Relaxed crystal structures

Cu3Sn (Cmcm), relaxed in r2SCAN:
{"group": "Cmcm", "cell": {"a": 5.465, "b": 38.391, "c": 4.28}, "sites": [["Cu", "4c", 0, 0.0376, 0.25], ["Cu", "4c", 0, 0.1617, 0.25], ["Cu", "4c", 0, 0.2872, 0.25], ["Cu", "4c", 0, 0.4131, 0.25], ["Cu", "8g", 0.2373, 0.9805, 0.25], ["Cu", "8g", 0.2441, 0.6055, 0.25], ["Cu", "8g", 0.2463, 0.7307, 0.25], ["Cu", "8g", 0.2484, 0.8557, 0.25], ["Sn", "4c", 0, 0.5426, 0.25], ["Sn", "4c", 0, 0.6681, 0.25], ["Sn", "4c", 0, 0.793, 0.25], ["Sn", "4c", 0, 0.9171, 0.25]]}
